Relaxed structures from a DFT study of these cases:
- RuO4 adsorbed on a full inhibitor layer of butylphosphonic acid (bound by BuPO3H2 → PC4H10O3* + ½ H2; 5.6 per nm²) on bare TiN(100)
- the reaction [C4H9O3P]H* + RuO4 → [C4H9O3P]ORuO2(OH)* at a full inhibitor layer of butylphosphonic acid (bound by BuPO3H2 → PC4H10O3* + ½ H2; 5.6 per nm²) on bare TiN(100)
- RuO4 adsorbed on a full inhibitor layer of butylphosphonic acid (bound by BuPO3H2 → PC4H10O3* + ½ H2; 5.6 per nm²), less one molecule per cell, on bare TiN(100)
- the reaction RuO4 → RuO3* + O* at a full inhibitor layer of butylphosphonic acid (bound by BuPO3H2 → PC4H10O3* + ½ H2; 5.6 per nm²), less one molecule per cell, on bare TiN(100)

They can include metastable forms and reference structures, such as a clean host or a free molecule. Learned potentials proposed many of the starting structures, and made any amorphous part.

A slab (C36H90N80O31P9RuTi80), relaxed in r2SCAN+rVV10 with the first 80 atoms held:
327
Lattice="13.3585 0 0 0 13.3585 0 0 0 27.5" pbc="T T F"
N 0 0 6
N 6.679 0 6
Ti 4.676 0.668 6
Ti 11.355 0.668 6
N 2.672 1.336 6
N 9.351 1.336 6
Ti 0.668 2.004 6
Ti 7.347 2.004 6
N 5.343 2.672 6
N 12.023 2.672 6
Ti 3.34 3.34 6
Ti 10.019 3.34 6
N 1.336 4.008 6
N 8.015 4.008 6
Ti 6.011 4.676 6
Ti 12.691 4.676 6
N 4.008 5.343 6
N 10.687 5.343 6
Ti 2.004 6.011 6
Ti 8.683 6.011 6
N 0 6.679 6
N 6.679 6.679 6
Ti 4.676 7.347 6
Ti 11.355 7.347 6
N 2.672 8.015 6
N 9.351 8.015 6
Ti 0.668 8.683 6
Ti 7.347 8.683 6
N 5.343 9.351 6
N 12.023 9.351 6
Ti 3.34 10.019 6
Ti 10.019 10.019 6
N 1.336 10.687 6
N 8.015 10.687 6
Ti 6.011 11.355 6
Ti 12.691 11.355 6
N 4.008 12.023 6
N 10.687 12.023 6
Ti 2.004 12.691 6
Ti 8.683 12.691 6
Ti 0 0 8.112
Ti 6.679 0 8.112
N 4.676 0.668 8.112
N 11.355 0.668 8.112
Ti 2.672 1.336 8.112
Ti 9.351 1.336 8.112
N 0.668 2.004 8.112
N 7.347 2.004 8.112
Ti 5.343 2.672 8.112
Ti 12.023 2.672 8.112
N 3.34 3.34 8.112
N 10.019 3.34 8.112
Ti 1.336 4.008 8.112
Ti 8.015 4.008 8.112
N 6.011 4.676 8.112
N 12.691 4.676 8.112
Ti 4.008 5.343 8.112
Ti 10.687 5.343 8.112
N 2.004 6.011 8.112
N 8.683 6.011 8.112
Ti 0 6.679 8.112
Ti 6.679 6.679 8.112
N 4.676 7.347 8.112
N 11.355 7.347 8.112
Ti 2.672 8.015 8.112
Ti 9.351 8.015 8.112
N 0.668 8.683 8.112
N 7.347 8.683 8.112
Ti 5.343 9.351 8.112
Ti 12.023 9.351 8.112
N 3.34 10.019 8.112
N 10.019 10.019 8.112
Ti 1.336 10.687 8.112
Ti 8.015 10.687 8.112
N 6.011 11.355 8.112
N 12.691 11.355 8.112
Ti 4.008 12.023 8.112
Ti 10.687 12.023 8.112
N 2.004 12.691 8.112
N 8.683 12.691 8.112
Ti 4.677 0.677 10.235
Ti 11.354 0.664 10.224
Ti 0.667 2.009 10.229
Ti 7.352 2.009 10.228
Ti 3.341 3.338 10.225
Ti 10.018 3.34 10.225
Ti 6.001 4.657 10.218
Ti 12.684 4.672 10.225
Ti 1.995 6.013 10.231
Ti 8.694 5.982 10.214
N 6.68 6.68 10.233
Ti 4.656 7.346 10.212
Ti 11.376 7.345 10.221
N 9.351 8.014 10.234
Ti 0.677 8.682 10.224
Ti 7.335 8.712 10.213
Ti 3.348 10.023 10.234
Ti 10.027 10.038 10.213
Ti 6.015 11.353 10.221
Ti 12.694 11.359 10.227
Ti 2.006 12.687 10.223
Ti 8.678 12.688 10.229
N 0.002 0.002 10.26
N 6.679 0.002 10.26
N 2.671 1.336 10.261
N 9.351 1.335 10.264
N 5.344 2.669 10.265
N 12.021 2.67 10.262
N 1.335 4.009 10.261
N 8.013 4.004 10.257
N 4.003 5.342 10.257
N 10.689 5.344 10.251
N 0.002 6.678 10.262
N 2.671 8.017 10.26
N 5.341 9.35 10.253
N 12.027 9.353 10.252
N 1.339 10.686 10.261
N 8.019 10.69 10.26
N 4.012 12.026 10.262
N 10.688 12.027 10.257
Ti 6.683 6.677 12.211
Ti 9.345 8.013 12.21
N 4.668 0.691 12.31
N 11.361 0.65 12.284
N 0.655 2.023 12.301
N 7.351 1.992 12.298
N 3.345 3.325 12.285
N 10.005 3.355 12.293
N 6.005 4.703 12.293
N 12.692 4.66 12.286
N 1.99 6.031 12.306
N 8.675 6.026 12.335
N 4.691 7.323 12.273
N 11.333 7.368 12.297
N 0.676 8.665 12.286
N 7.361 8.668 12.335
N 3.343 10.034 12.316
N 10.028 9.992 12.275
N 6.025 11.33 12.278
N 12.686 11.371 12.3
N 2.013 12.673 12.283
N 8.677 12.706 12.3
Ti 6.689 0.003 12.385
Ti 13.354 0 12.372
Ti 2.681 1.338 12.39
Ti 9.347 1.34 12.384
Ti 5.351 2.692 12.39
Ti 12.025 2.673 12.4
Ti 1.327 4.014 12.373
Ti 8.02 4.021 12.402
Ti 4.012 5.347 12.393
Ti 10.666 5.348 12.362
Ti 13.35 6.684 12.401
Ti 2.681 8.018 12.374
Ti 5.372 9.341 12.383
Ti 12.026 9.356 12.351
Ti 1.346 10.686 12.388
Ti 8.013 10.668 12.411
Ti 4.006 12.018 12.371
Ti 10.691 12.02 12.39
O 2.469 1.211 14.344
O 3.801 5.224 14.339
O 10.52 11.875 14.347
O 6.503 13.232 14.341
O 0.187 0.092 14.438
O 9.546 1.419 14.437
O 11.821 2.543 14.352
O 7.858 3.926 14.358
O 1.515 4.111 14.434
O 10.814 5.403 14.4
O 13.078 6.587 14.36
O 2.938 8.095 14.437
O 5.263 9.152 14.353
O 12.236 9.453 14.415
O 1.16 10.563 14.36
O 8.247 10.72 14.382
O 4.212 12.113 14.428
O 5.543 2.897 14.476
P 1.29 0.825 15.229
P 10.644 2.148 15.242
P 2.619 4.846 15.222
P 11.848 6.222 15.191
H 11.534 8.331 15.168
P 4.065 8.796 15.227
P 13.334 10.167 15.231
P 9.324 11.441 15.196
P 5.307 12.867 15.213
H 8.891 0.173 15.305
H 4.938 1.636 15.263
H 0.867 2.922 15.294
P 6.674 3.596 15.264
H 10.132 4.225 15.315
H 2.255 6.948 15.279
H 3.624 10.894 15.28
H 12.879 12.248 15.318
O 11.14 7.541 15.661
O 4.739 0.829 15.824
O 0.733 2.13 15.891
O 10.084 3.439 15.923
O 6.129 4.937 15.869
O 2.052 6.157 15.862
O 3.501 10.101 15.88
O 12.756 11.453 15.911
O 8.757 12.733 15.885
H 7.386 1.582 16.247
H 0.613 8.14 16.248
H 10.289 9.537 16.184
H 11.306 0.145 16.304
H 3.274 2.856 16.303
H 4.742 6.79 16.253
H 6.039 10.909 16.276
H 1.968 12.19 16.294
H 12.571 4.325 16.352
C 11.176 1.176 16.642
C 7.185 2.581 16.646
C 3.156 3.892 16.63
H 6.692 5.337 16.612
C 4.627 7.817 16.608
C 0.496 9.165 16.613
C 9.778 10.414 16.574
C 5.837 11.924 16.629
C 1.831 13.22 16.634
C 12.397 5.363 16.656
H 7.893 9.407 16.739
H 4.157 4.274 16.847
H 0.027 5.792 16.847
H 5.641 8.179 16.818
H 1.5 9.531 16.846
H 2.823 0.257 16.861
H 12.168 1.568 16.875
H 6.807 12.365 16.868
H 8.142 2.993 16.973
H 10.497 10.981 17.171
C 8.562 9.977 17.391
H 5.238 2.189 17.54
H 3.966 11.511 17.645
H 9.297 0.849 17.672
H 1.268 3.642 17.664
H 2.771 7.508 17.675
H 11.991 8.8 17.671
H 8.014 10.861 17.723
H 13.306 12.919 17.67
C 6.231 2.514 17.844
H 10.568 4.987 17.773
O 7.428 6.057 17.795
C 10.29 1.247 17.888
C 2.282 3.981 17.882
C 11.556 5.423 17.933
C 3.777 7.882 17.878
C 12.985 9.207 17.873
C 4.946 11.931 17.872
C 0.954 13.277 17.888
H 0.86 0.958 18.219
H 10.156 2.289 18.19
H 2.208 5.026 18.2
H 11.404 6.466 18.23
H 3.67 8.925 18.196
H 12.845 10.247 18.186
H 4.786 12.964 18.197
H 6.11 3.512 18.277
H 9.549 8.296 18.312
H 6.877 0.566 18.478
H 4.591 6.044 18.643
C 8.924 9.144 18.613
H 5.808 10.12 18.649
H 1.708 11.413 18.641
H 3.014 2.117 18.654
H 12.421 3.624 18.714
H 0.459 7.389 18.659
H 11.083 12.785 18.72
C 6.766 1.567 18.913
C 10.901 0.46 19.041
C 2.862 3.143 19.015
C 12.289 4.665 19.039
C 4.403 7.064 18.999
C 0.281 8.417 19.001
H 8.006 8.702 19.012
C 5.575 11.13 19.009
C 1.553 12.436 19.009
H 13.3 5.078 19.128
H 7.767 1.894 19.196
O 8.745 3.97 19.15
H 5.391 7.474 19.236
H 1.271 8.839 19.206
H 11.884 0.881 19.28
H 3.856 3.523 19.273
H 6.537 11.581 19.282
H 2.548 12.821 19.254
Ru 7.872 5.431 19.368
H 10.562 10.358 19.392
C 9.601 9.948 19.713
H 4.877 1.162 19.92
H 0.996 2.707 20.038
H 3.729 10.572 20.002
H 8.972 10.788 20.022
H 2.567 6.581 20.05
H 11.822 7.973 20.099
H 13.065 11.984 20.057
H 9.059 13.357 20.086
C 5.889 1.506 20.155
O 8.883 6.541 20.178
C 4.687 11.041 20.241
C 10.026 0.465 20.286
C 1.984 3.122 20.257
O 6.451 5.125 20.268
C 3.549 7.018 20.256
C 12.812 8.399 20.276
C 0.694 12.404 20.264
H 10.643 4.2 20.37
C 11.615 4.692 20.402
H 9.835 1.487 20.624
H 5.806 2.494 20.614
H 9.787 9.327 20.59
H 4.476 12.033 20.648
H 0.546 0.051 20.665
H 1.835 4.13 20.651
H 11.457 5.715 20.745
H 3.382 8.021 20.659
H 12.67 9.41 20.666
H 6.309 0.825 20.899
H 2.435 2.52 21.048
H 4.032 6.419 21.029
H 5.161 10.451 21.027
H 1.159 11.798 21.045
H 12.232 4.18 21.145
H 13.297 7.805 21.053
H 10.498 13.277 21.105

A slab (C36H90N80O31P9RuTi80, net moment 1 μB), relaxed in r2SCAN+rVV10 with the first 80 atoms held:
327
Lattice="13.3585 0 0 0 13.3585 0 0 0 27.5" pbc="T T F"
N 0 0 6
N 6.679 0 6
Ti 4.676 0.668 6
Ti 11.355 0.668 6
N 2.672 1.336 6
N 9.351 1.336 6
Ti 0.668 2.004 6
Ti 7.347 2.004 6
N 5.343 2.672 6
N 12.023 2.672 6
Ti 3.34 3.34 6
Ti 10.019 3.34 6
N 1.336 4.008 6
N 8.015 4.008 6
Ti 6.011 4.676 6
Ti 12.691 4.676 6
N 4.008 5.343 6
N 10.687 5.343 6
Ti 2.004 6.011 6
Ti 8.683 6.011 6
N 0 6.679 6
N 6.679 6.679 6
Ti 4.676 7.347 6
Ti 11.355 7.347 6
N 2.672 8.015 6
N 9.351 8.015 6
Ti 0.668 8.683 6
Ti 7.347 8.683 6
N 5.343 9.351 6
N 12.023 9.351 6
Ti 3.34 10.019 6
Ti 10.019 10.019 6
N 1.336 10.687 6
N 8.015 10.687 6
Ti 6.011 11.355 6
Ti 12.691 11.355 6
N 4.008 12.023 6
N 10.687 12.023 6
Ti 2.004 12.691 6
Ti 8.683 12.691 6
Ti 0 0 8.112
Ti 6.679 0 8.112
N 4.676 0.668 8.112
N 11.355 0.668 8.112
Ti 2.672 1.336 8.112
Ti 9.351 1.336 8.112
N 0.668 2.004 8.112
N 7.347 2.004 8.112
Ti 5.343 2.672 8.112
Ti 12.023 2.672 8.112
N 3.34 3.34 8.112
N 10.019 3.34 8.112
Ti 1.336 4.008 8.112
Ti 8.015 4.008 8.112
N 6.011 4.676 8.112
N 12.691 4.676 8.112
Ti 4.008 5.343 8.112
Ti 10.687 5.343 8.112
N 2.004 6.011 8.112
N 8.683 6.011 8.112
Ti 0 6.679 8.112
Ti 6.679 6.679 8.112
N 4.676 7.347 8.112
N 11.355 7.347 8.112
Ti 2.672 8.015 8.112
Ti 9.351 8.015 8.112
N 0.668 8.683 8.112
N 7.347 8.683 8.112
Ti 5.343 9.351 8.112
Ti 12.023 9.351 8.112
N 3.34 10.019 8.112
N 10.019 10.019 8.112
Ti 1.336 10.687 8.112
Ti 8.015 10.687 8.112
N 6.011 11.355 8.112
N 12.691 11.355 8.112
Ti 4.008 12.023 8.112
Ti 10.687 12.023 8.112
N 2.004 12.691 8.112
N 8.683 12.691 8.112
Ti 4.677 0.678 10.235
Ti 11.354 0.664 10.224
Ti 0.667 2.009 10.229
Ti 7.351 2.009 10.228
Ti 3.341 3.338 10.225
Ti 10.017 3.34 10.225
Ti 6.002 4.656 10.218
Ti 12.684 4.672 10.225
Ti 1.995 6.013 10.231
Ti 8.694 5.981 10.213
N 6.681 6.679 10.233
Ti 4.656 7.346 10.212
Ti 11.376 7.345 10.22
N 9.351 8.014 10.234
Ti 0.677 8.682 10.224
Ti 7.335 8.712 10.213
Ti 3.348 10.023 10.233
Ti 10.027 10.038 10.213
Ti 6.015 11.352 10.221
Ti 12.694 11.359 10.226
Ti 2.006 12.687 10.223
Ti 8.678 12.688 10.228
N 0.003 0.003 10.26
N 6.679 0.002 10.26
N 2.671 1.336 10.261
N 9.351 1.335 10.263
N 5.344 2.669 10.266
N 12.02 2.67 10.262
N 1.335 4.009 10.261
N 8.013 4.004 10.258
N 4.003 5.342 10.257
N 10.689 5.344 10.251
N 0.002 6.678 10.262
N 2.671 8.018 10.26
N 5.341 9.349 10.254
N 12.028 9.353 10.252
N 1.339 10.686 10.261
N 8.019 10.69 10.26
N 4.012 12.026 10.261
N 10.688 12.027 10.256
Ti 6.684 6.677 12.211
Ti 9.345 8.013 12.21
N 4.668 0.691 12.31
N 11.361 0.65 12.283
N 0.655 2.023 12.301
N 7.351 1.991 12.297
N 3.345 3.325 12.285
N 10.005 3.356 12.292
N 6.005 4.703 12.292
N 12.692 4.66 12.286
N 1.99 6.032 12.305
N 8.675 6.026 12.334
N 4.691 7.323 12.273
N 11.333 7.368 12.296
N 0.676 8.665 12.286
N 7.361 8.668 12.335
N 3.343 10.034 12.316
N 10.029 9.992 12.274
N 6.025 11.33 12.278
N 12.686 11.371 12.299
N 2.013 12.673 12.283
N 8.676 12.706 12.299
Ti 6.689 0.003 12.386
Ti 13.354 0 12.372
Ti 2.681 1.338 12.391
Ti 9.347 1.339 12.384
Ti 5.351 2.693 12.397
Ti 12.025 2.672 12.401
Ti 1.327 4.014 12.374
Ti 8.02 4.02 12.41
Ti 4.012 5.347 12.394
Ti 10.666 5.348 12.364
Ti 13.351 6.684 12.402
Ti 2.681 8.018 12.375
Ti 5.372 9.341 12.385
Ti 12.026 9.357 12.351
Ti 1.346 10.686 12.39
Ti 8.014 10.668 12.413
Ti 4.006 12.017 12.372
Ti 10.691 12.02 12.391
O 2.466 1.211 14.342
O 3.801 5.225 14.337
O 10.52 11.875 14.345
O 6.502 13.23 14.339
O 0.186 0.092 14.437
O 9.547 1.418 14.433
O 11.82 2.543 14.35
O 7.856 3.922 14.355
O 1.517 4.11 14.431
O 10.815 5.404 14.396
O 13.077 6.588 14.358
O 2.938 8.095 14.435
O 5.262 9.152 14.353
O 12.235 9.454 14.413
O 1.159 10.562 14.359
O 8.247 10.72 14.38
O 4.211 12.113 14.425
O 5.544 2.899 14.472
P 1.288 0.825 15.229
P 10.643 2.147 15.242
P 2.62 4.846 15.222
P 11.847 6.223 15.19
H 11.531 8.332 15.165
P 4.065 8.794 15.228
P 13.333 10.167 15.231
P 9.324 11.442 15.196
P 5.305 12.869 15.211
H 8.889 0.175 15.301
H 4.941 1.641 15.258
H 0.866 2.923 15.293
P 6.672 3.602 15.27
H 10.124 4.223 15.313
H 2.254 6.948 15.277
H 3.622 10.892 15.278
H 12.877 12.247 15.317
O 11.137 7.541 15.657
O 4.734 0.832 15.815
O 0.731 2.13 15.889
O 10.082 3.438 15.92
O 6.14 4.937 15.875
O 2.05 6.157 15.859
O 3.5 10.1 15.879
O 12.756 11.453 15.91
O 8.755 12.735 15.881
H 7.377 1.575 16.24
H 0.611 8.139 16.246
H 10.277 9.534 16.189
H 11.304 0.146 16.305
H 3.277 2.857 16.303
H 12.568 4.324 16.346
H 4.743 6.788 16.256
H 6.039 10.914 16.277
H 1.967 12.191 16.294
C 11.173 1.177 16.643
C 7.18 2.573 16.643
C 3.158 3.893 16.63
H 6.702 5.35 16.647
C 4.625 7.816 16.61
C 0.493 9.162 16.612
C 9.776 10.419 16.576
C 5.833 11.929 16.628
C 1.829 13.221 16.634
C 12.395 5.362 16.652
H 4.158 4.277 16.847
H 0.025 5.789 16.845
H 5.639 8.176 16.822
H 7.883 9.43 16.757
H 1.496 9.529 16.849
H 2.821 0.259 16.861
H 12.165 1.571 16.876
H 6.802 12.372 16.868
H 8.137 2.982 16.975
H 10.503 10.983 17.166
C 8.56 9.999 17.402
H 5.233 2.179 17.539
H 3.962 11.515 17.643
H 9.295 0.846 17.673
H 1.267 3.643 17.661
H 2.765 7.509 17.67
H 11.983 8.799 17.664
H 8.022 10.891 17.729
H 13.303 12.921 17.669
C 6.226 2.508 17.841
H 10.557 4.999 17.761
O 7.352 6.084 17.762
C 10.285 1.249 17.888
C 2.281 3.982 17.88
C 11.55 5.419 17.926
C 3.77 7.881 17.877
C 12.978 9.202 17.87
C 4.941 11.935 17.87
C 0.952 13.278 17.887
H 0.859 0.959 18.219
H 10.146 2.292 18.185
H 2.207 5.027 18.199
H 11.412 6.46 18.235
H 3.664 8.924 18.194
H 12.842 10.241 18.188
H 4.782 12.967 18.197
H 6.106 3.507 18.271
H 9.541 8.319 18.327
H 6.883 0.565 18.484
H 4.581 6.043 18.646
C 8.922 9.171 18.626
H 5.802 10.122 18.645
H 1.704 11.412 18.639
H 3.011 2.117 18.652
H 12.387 3.599 18.686
H 0.443 7.377 18.651
H 11.084 12.794 18.729
C 6.764 1.568 18.914
C 10.901 0.471 19.044
C 2.859 3.143 19.014
C 12.267 4.637 19.026
C 4.392 7.063 19
C 0.268 8.403 18.997
H 8.004 8.733 19.028
C 5.571 11.132 19.006
C 1.549 12.435 19.008
O 8.719 3.977 19.077
H 13.284 5.034 19.127
H 7.761 1.904 19.2
H 5.379 7.472 19.24
H 1.259 8.821 19.206
H 11.884 0.895 19.278
H 3.853 3.522 19.273
Ru 7.862 5.451 19.328
H 6.532 11.582 19.281
H 2.545 12.819 19.253
H 10.566 10.384 19.395
C 9.605 9.976 19.721
H 4.874 1.154 19.917
H 0.991 2.709 20.033
H 2.551 6.584 20.046
H 3.723 10.573 20
H 8.978 10.817 20.032
H 9.061 0.015 20.095
O 8.968 6.518 20.071
H 11.804 7.961 20.088
H 13.06 11.984 20.055
C 5.882 1.507 20.154
O 6.448 5.167 20.245
C 4.682 11.042 20.239
C 10.029 0.484 20.291
C 1.979 3.121 20.254
H 10.591 4.207 20.326
C 3.533 7.019 20.254
C 12.795 8.383 20.269
C 0.689 12.403 20.262
C 11.583 4.655 20.383
H 9.838 1.507 20.622
H 5.791 2.496 20.607
H 9.795 9.355 20.597
H 4.472 12.033 20.647
H 0.542 0.05 20.665
H 1.832 4.129 20.651
H 3.366 8.023 20.656
H 12.656 9.393 20.663
H 11.466 5.674 20.754
H 6.304 0.832 20.903
H 2.428 2.516 21.044
H 4.013 6.42 21.028
H 13.277 7.785 21.045
H 5.156 10.45 21.024
H 1.153 11.796 21.042
H 12.17 4.095 21.116
H 10.502 13.3 21.112

A slab (C36H90N80O31P9RuTi80), relaxed in r2SCAN+rVV10 with the first 80 atoms held:
327
Lattice="13.3585 0 0 0 13.3585 0 0 0 27.5" pbc="T T F"
N 0 0 6
N 6.679 0 6
Ti 4.676 0.668 6
Ti 11.355 0.668 6
N 2.672 1.336 6
N 9.351 1.336 6
Ti 0.668 2.004 6
Ti 7.347 2.004 6
N 5.343 2.672 6
N 12.023 2.672 6
Ti 3.34 3.34 6
Ti 10.019 3.34 6
N 1.336 4.008 6
N 8.015 4.008 6
Ti 6.011 4.676 6
Ti 12.691 4.676 6
N 4.008 5.343 6
N 10.687 5.343 6
Ti 2.004 6.011 6
Ti 8.683 6.011 6
N 0 6.679 6
N 6.679 6.679 6
Ti 4.676 7.347 6
Ti 11.355 7.347 6
N 2.672 8.015 6
N 9.351 8.015 6
Ti 0.668 8.683 6
Ti 7.347 8.683 6
N 5.343 9.351 6
N 12.023 9.351 6
Ti 3.34 10.019 6
Ti 10.019 10.019 6
N 1.336 10.687 6
N 8.015 10.687 6
Ti 6.011 11.355 6
Ti 12.691 11.355 6
N 4.008 12.023 6
N 10.687 12.023 6
Ti 2.004 12.691 6
Ti 8.683 12.691 6
Ti 0 0 8.112
Ti 6.679 0 8.112
N 4.676 0.668 8.112
N 11.355 0.668 8.112
Ti 2.672 1.336 8.112
Ti 9.351 1.336 8.112
N 0.668 2.004 8.112
N 7.347 2.004 8.112
Ti 5.343 2.672 8.112
Ti 12.023 2.672 8.112
N 3.34 3.34 8.112
N 10.019 3.34 8.112
Ti 1.336 4.008 8.112
Ti 8.015 4.008 8.112
N 6.011 4.676 8.112
N 12.691 4.676 8.112
Ti 4.008 5.343 8.112
Ti 10.687 5.343 8.112
N 2.004 6.011 8.112
N 8.683 6.011 8.112
Ti 0 6.679 8.112
Ti 6.679 6.679 8.112
N 4.676 7.347 8.112
N 11.355 7.347 8.112
Ti 2.672 8.015 8.112
Ti 9.351 8.015 8.112
N 0.668 8.683 8.112
N 7.347 8.683 8.112
Ti 5.343 9.351 8.112
Ti 12.023 9.351 8.112
N 3.34 10.019 8.112
N 10.019 10.019 8.112
Ti 1.336 10.687 8.112
Ti 8.015 10.687 8.112
N 6.011 11.355 8.112
N 12.691 11.355 8.112
Ti 4.008 12.023 8.112
Ti 10.687 12.023 8.112
N 2.004 12.691 8.112
N 8.683 12.691 8.112
Ti 4.67 0.648 10.22
Ti 11.356 0.671 10.219
Ti 0.669 2.004 10.227
Ti 7.342 2.008 10.225
Ti 3.346 3.327 10.231
Ti 10.019 3.346 10.231
Ti 12.708 4.668 10.217
Ti 2.005 6.023 10.234
N 6.684 6.682 10.179
Ti 11.35 7.347 10.219
N 9.351 8.016 10.25
Ti 0.655 8.682 10.211
Ti 3.338 10.011 10.236
Ti 10.009 10.021 10.211
N 8.019 10.7 10.246
Ti 6.023 11.339 10.224
Ti 12.69 11.362 10.217
Ti 2.008 12.682 10.222
Ti 8.687 12.712 10.215
N 0.003 0.001 10.255
N 2.672 1.329 10.256
N 9.352 1.346 10.257
N 5.34 2.663 10.251
N 12.024 2.672 10.257
N 1.347 4.008 10.254
N 8.011 4.018 10.252
Ti 6.02 4.723 10.266
N 4.008 5.344 10.269
N 10.679 5.346 10.255
Ti 8.63 6.037 10.306
N -0.001 6.676 10.26
Ti 4.725 7.335 10.273
N 2.667 8.016 10.254
Ti 7.342 8.643 10.268
N 5.348 9.342 10.274
N 12.019 9.356 10.253
N 1.335 10.684 10.256
N 4.013 12.009 10.261
N 10.686 12.027 10.257
N 6.678 13.356 10.256
N 5.949 4.57 12.248
N 4.561 7.363 12.239
N 7.382 8.827 12.243
N 4.666 0.659 12.3
N 11.361 0.657 12.285
N 0.666 2.014 12.301
N 7.358 1.999 12.301
N 3.354 3.311 12.288
N 10.014 3.356 12.292
Ti 7.951 4.022 12.31
N 12.711 4.653 12.295
Ti 10.738 5.306 12.325
N 1.996 6.03 12.31
N 11.361 7.367 12.253
N 0.661 8.667 12.271
N 3.329 10.022 12.297
N 10.028 10.02 12.261
N 6.023 11.32 12.277
N 12.681 11.379 12.281
N 2.013 12.661 12.282
N 8.683 12.733 12.273
Ti 6.689 0.019 12.377
Ti 13.352 0.004 12.362
Ti 2.67 1.316 12.379
Ti 9.352 1.355 12.372
Ti 5.328 2.639 12.363
Ti 12.037 2.661 12.387
Ti 1.344 4.016 12.351
Ti 4.091 5.371 12.355
N 8.755 5.977 12.392
Ti 13.351 6.677 12.4
Ti 2.642 8.021 12.372
Ti 9.348 8.067 12.439
Ti 5.419 9.244 12.41
Ti 12.028 9.35 12.383
Ti 1.335 10.702 12.384
Ti 7.999 10.722 12.419
Ti 4.024 11.994 12.364
Ti 10.695 12.032 12.39
O 9.343 7.899 14.26
O 12.242 9.46 14.345
O 1.158 10.576 14.344
O 0.171 0.077 14.428
O 2.47 1.182 14.351
O 9.536 1.405 14.446
O 11.819 2.54 14.363
O 5.65 2.73 14.418
O 1.52 4.108 14.434
O 7.767 4.155 14.39
O 3.835 5.183 14.41
O 10.782 5.441 14.416
O 13.075 6.551 14.364
O 5.182 9.2 14.359
O 8.185 10.827 14.36
O 10.497 11.883 14.351
O 4.238 12.101 14.443
O 6.517 13.23 14.364
Ti 8.394 6.288 14.506
O 2.878 8.097 14.46
O 6.852 6.993 15
P 1.278 0.796 15.216
P 10.642 2.131 15.238
P 11.873 6.204 15.234
H 10.463 7.801 15.231
P 3.986 8.844 15.226
P 13.321 10.132 15.188
P 9.306 11.435 15.204
P 5.338 12.834 15.238
H 4.898 1.56 15.283
H 0.845 2.891 15.28
P 6.628 3.565 15.255
P 2.602 4.815 15.253
H 5.136 5.081 15.259
H 2.255 6.929 15.301
H 3.6 10.949 15.274
H 12.824 12.196 15.32
H 8.873 0.147 15.376
H 10.169 4.22 15.365
O 4.745 0.783 15.887
O 0.724 2.105 15.882
O 10.052 3.411 15.922
O 5.832 4.74 15.904
O 2.069 6.137 15.896
O 11.208 7.46 15.852
O 3.429 10.154 15.869
O 12.737 11.402 15.91
H 10.565 9.695 16.015
O 8.805 12.715 15.974
H 0.609 8.095 16.172
H 3.196 2.793 16.316
H 12.566 4.234 16.341
O 8.74 5.93 16.29
H 4.746 6.898 16.329
H 1.928 12.158 16.281
H 11.277 0.142 16.387
H 8.043 2.049 16.408
H 6.048 10.869 16.351
H 8.887 9.527 16.472
C 9.724 10.234 16.454
C 0.51 9.113 16.552
C 1.797 13.187 16.624
C 11.178 1.193 16.669
C 7.164 2.629 16.681
C 3.084 3.822 16.668
C 12.432 5.274 16.656
C 4.535 7.916 16.656
C 5.852 11.896 16.677
H 6.351 1.912 16.825
H 1.514 9.481 16.773
H 2.791 0.214 16.864
H 12.184 1.576 16.854
H 4.082 4.168 16.94
H 0.072 5.665 16.867
Ru 7.417 7.115 16.869
H 5.496 8.407 16.883
H 6.822 12.326 16.939
H 12.02 8.751 17.585
H 3.934 11.549 17.628
H 13.259 12.89 17.633
H 1.194 3.524 17.698
H 10.533 5.039 17.67
H 2.668 7.564 17.678
H 9.369 0.862 17.815
C 13.006 9.156 17.809
C 10.333 1.361 17.937
C 2.201 3.883 17.914
C 11.544 5.382 17.895
C 3.672 7.919 17.914
C 10.067 10.678 17.874
H 10.88 11.41 17.857
C 4.914 11.948 17.89
C 0.905 13.241 17.866
C 7.359 3.414 17.984
H 8.374 3.815 18.033
H 6.693 4.282 18.006
H 10.127 2.423 18.097
O 7.442 8.182 18.147
H 12.865 10.195 18.12
H 0.813 0.92 18.205
H 2.109 4.922 18.247
H 11.449 6.435 18.176
H 4.765 12.992 18.185
H 3.571 8.943 18.288
H 10.468 9.794 18.376
H 8.016 10.581 18.439
H 8.665 12.213 18.483
H 4.409 6.016 18.583
H 0.433 7.336 18.65
H 1.652 11.371 18.603
H 2.97 2.019 18.658
C 8.895 11.168 18.711
H 12.24 3.543 18.76
H 5.736 10.15 18.751
C 2.811 3.039 19.03
C 4.274 7.025 18.996
C 0.256 8.373 18.965
C 1.489 12.387 18.984
H 11.253 13.102 19.02
H 6.04 2.125 19.078
C 12.116 4.59 19.062
C 5.471 11.164 19.075
C 11.038 0.806 19.168
H 7.728 1.679 19.214
C 7.05 2.538 19.195
H 5.278 7.383 19.245
H 1.239 8.787 19.211
H 2.478 12.773 19.246
H 12.012 1.296 19.273
H 3.807 3.431 19.273
H 13.121 4.956 19.3
H 6.406 11.627 19.4
H 2.421 6.562 20.033
H 11.737 7.981 19.978
H 3.574 10.608 19.985
H 12.997 11.893 20.005
H 0.958 2.594 20.067
H 10.222 4.321 20.067
C 12.725 8.394 20.199
C 9.166 10.988 20.199
C 0.615 12.331 20.228
C 1.949 3.002 20.284
C 11.231 4.671 20.297
C 3.417 6.957 20.252
C 4.517 11.089 20.259
H 9.282 0.461 20.396
C 10.234 0.992 20.447
H 9.265 9.926 20.438
C 7.135 3.305 20.506
H 6.421 4.134 20.517
H 10.094 11.483 20.498
H 10.019 2.048 20.624
H 12.578 9.417 20.556
H 4.278 12.084 20.642
H 0.442 13.33 20.636
H 8.129 3.731 20.652
H 1.807 4.005 20.693
H 11.145 5.701 20.65
H 3.285 7.949 20.692
H 8.362 11.395 20.816
H 3.873 6.316 21.009
H 13.156 7.813 21.017
H 1.081 11.727 21.01
H 2.402 2.385 21.062
H 11.62 4.064 21.117
H 4.958 10.516 21.078
H 10.777 0.611 21.315
H 6.92 2.663 21.362
